Relaxed surfaces of TaCu3S4 (P-43m)

Miller indices refer to the conventional cell with roughly a = 5.6 Å. A slab's termination, or an adsorbate's site, needn't be the most stable one. Unless it was free, the lattice is the bulk crystal's, which may come from another functional.

A (100) slab (18 Cu, 24 S and 6 Ta atoms), relaxed in r2SCAN:
48
Lattice="7.8907 0 0 0 7.8907 0 0 0 31.6388" pbc="T T F"
Cu 0 0 7.9
S 0 1.897 9.067
S 3.945 1.974 9.069
S 3.945 5.917 9.069
S 0 5.994 9.067
Ta 3.945 3.945 10.239
Ta 0 0 10.443
Cu 2.031 1.918 10.388
Cu 5.859 1.918 10.388
Cu 2.031 5.972 10.388
Cu 5.859 5.972 10.388
S 2.074 3.945 11.614
S 5.817 3.945 11.614
S 1.896 0 11.74
S 5.995 0 11.74
Cu 3.945 3.945 13.018
Cu 0 0 13.144
S 0 1.886 14.537
S 3.945 2.047 14.468
S 3.945 5.844 14.468
S 0 6.005 14.537
Cu 1.99 1.955 15.819
Cu 5.9 1.955 15.819
Ta 3.945 3.945 15.771
Cu 1.99 5.936 15.819
Cu 5.9 5.936 15.819
Ta 0 0 15.868
S 2.059 3.945 17.101
S 5.832 3.945 17.101
S 1.899 0 17.171
S 5.992 0 17.171
Cu 3.945 3.945 18.495
Cu 0 0 18.621
S 3.945 2.049 19.899
S 3.945 5.842 19.899
S 0 1.872 20.024
S 0 6.019 20.024
Ta 3.945 3.945 21.196
Cu 2.027 1.914 21.251
Cu 5.864 1.914 21.251
Cu 2.027 5.977 21.251
Cu 5.864 5.977 21.251
Ta 0 0 21.399
S 1.971 0 22.57
S 5.919 0 22.57
S 2.049 3.945 22.571
S 5.842 3.945 22.571
Cu 3.945 3.945 23.739

A (110) slab (9 Cu, 12 S and 3 Ta atoms), relaxed in r2SCAN:
24
Lattice="5.5796 0 0 0 7.8907 0 0 0 26.7361" pbc="T T F"
S 1.415 4.163 7.654
Cu 0.154 5.944 7.961
S 4.182 2.092 9.521
Ta 5.571 3.899 9.488
Cu 2.78 3.973 9.553
S 4.234 5.844 9.592
Cu 5.508 1.942 11.426
S 1.303 3.882 11.39
Cu 0.035 5.849 11.467
S 1.315 7.86 11.494
S 4.201 1.834 13.368
S 4.23 5.97 13.368
Cu 2.764 7.849 13.368
Ta 5.554 7.86 13.368
S 1.315 7.86 15.242
Cu 5.508 1.942 15.31
S 1.303 3.882 15.346
Cu 0.035 5.849 15.269
S 4.234 5.844 17.144
S 4.182 2.092 17.215
Ta 5.571 3.899 17.248
Cu 2.78 3.973 17.183
Cu 0.154 5.944 18.775
S 1.415 4.163 19.082

A (311) slab (21 Cu, 28 S and 7 Ta atoms), relaxed in r2SCAN with the first 21 atoms held:
56
Lattice="7.8907 0 0 3.9454 13.0853 0 0 0 26.592" pbc="T T F"
Cu 3.945 0 11.172
Cu 1.973 6.543 11.172
Cu 5.918 6.543 11.172
Ta 7.891 4.758 12.013
S 3.945 7.197 12.329
S 7.891 7.018 12.413
S 2.071 0.625 12.497
S 5.819 0.625 12.497
Cu 1.973 2.974 12.854
Cu 5.918 2.974 12.854
Cu 3.945 9.517 12.854
Ta 3.945 1.19 13.696
S 7.891 3.628 14.011
S 3.945 3.45 14.095
S 5.819 10.141 14.179
S 9.962 10.141 14.179
Cu 7.891 5.948 14.537
Cu 5.918 12.491 14.537
Cu 9.863 12.491 14.537
Ta 3.945 10.706 15.378
S 3.945 0.059 15.693
S 5.895 11.456 7.631
S 9.886 11.456 7.631
Cu 3.945 7.316 8.087
S 7.891 1.736 8.246
Cu 1.797 0.511 8.367
Cu 6.094 0.511 8.367
Ta 7.891 11.915 8.667
S 3.945 1.101 9.149
S 5.85 7.822 9.151
S 9.931 7.822 9.151
Cu 5.879 10.22 9.58
Cu 9.902 10.22 9.58
Cu 7.891 3.234 9.802
Ta 3.945 8.397 10.385
S 7.891 10.771 10.702
S 1.877 4.158 10.813
S 6.014 4.158 10.813
S 3.945 10.652 10.83
S 6.019 6.618 15.793
S 9.763 6.618 15.793
S 3.945 13.019 15.782
Cu 3.945 2.405 16.182
Cu 5.963 8.958 16.184
Cu 9.819 8.958 16.184
Ta 7.891 7.153 17.059
S 7.891 9.426 17.391
S 3.945 9.569 17.417
S 2.115 3.005 17.464
S 5.776 3.005 17.464
Cu 1.978 5.308 17.743
Cu 5.913 5.308 17.743
Cu 3.945 11.798 17.661
Ta 3.945 3.593 18.636
S 3.945 5.811 18.929
S 7.891 5.838 18.92

A (100) slab (24 Cu, 32 S and 8 Ta atoms), relaxed in r2SCAN with the first 22 atoms held:
64
Lattice="7.8907 0 0 0 7.8907 0 0 0 37.2183" pbc="T T F"
Ta 0 0 15.819
Cu 1.973 1.973 15.819
Cu 5.918 1.973 15.819
Ta 3.945 3.945 15.819
Cu 1.973 5.918 15.819
Cu 5.918 5.918 15.819
S 1.874 0 17.145
S 6.017 0 17.145
S 2.071 3.945 17.145
S 5.819 3.945 17.145
Cu 0 0 18.609
Cu 3.945 3.945 18.609
S 0 1.874 20.074
S 3.945 2.071 20.074
S 3.945 5.819 20.074
S 0 6.017 20.074
Ta 0 0 21.399
Cu 1.973 1.973 21.399
Cu 5.918 1.973 21.399
Ta 3.945 3.945 21.399
Cu 1.973 5.918 21.399
Cu 5.918 5.918 21.399
Cu 0 0 7.891
S 0 1.899 9.06
S 3.945 1.979 9.077
S 3.945 5.912 9.077
S 0 5.992 9.06
Ta 3.945 3.945 10.255
Ta 0 0 10.431
Cu 2.028 1.923 10.389
Cu 5.863 1.923 10.389
Cu 2.028 5.968 10.389
Cu 5.863 5.968 10.389
S 2.074 3.945 11.628
S 5.817 3.945 11.628
S 1.896 0 11.73
S 5.995 0 11.73
Cu 3.945 3.945 13.045
Cu 0 0 13.12
S 0 1.9 14.51
S 3.945 2.057 14.496
S 3.945 5.834 14.496
S 0 5.99 14.51
S 1.888 0 22.722
S 6.002 0 22.722
S 2.045 3.945 22.708
S 5.846 3.945 22.708
Cu 3.945 3.945 24.098
Cu 0 0 24.173
S 3.945 2.049 25.488
S 3.945 5.841 25.488
S 0 1.872 25.59
S 0 6.019 25.59
Cu 2.022 1.917 26.829
Cu 5.869 1.917 26.829
Ta 3.945 3.945 26.788
Cu 2.022 5.973 26.829
Cu 5.869 5.973 26.829
Ta 0 0 26.964
S 1.966 0 28.142
S 5.925 0 28.142
S 2.046 3.945 28.158
S 5.844 3.945 28.158
Cu 3.945 3.945 29.328
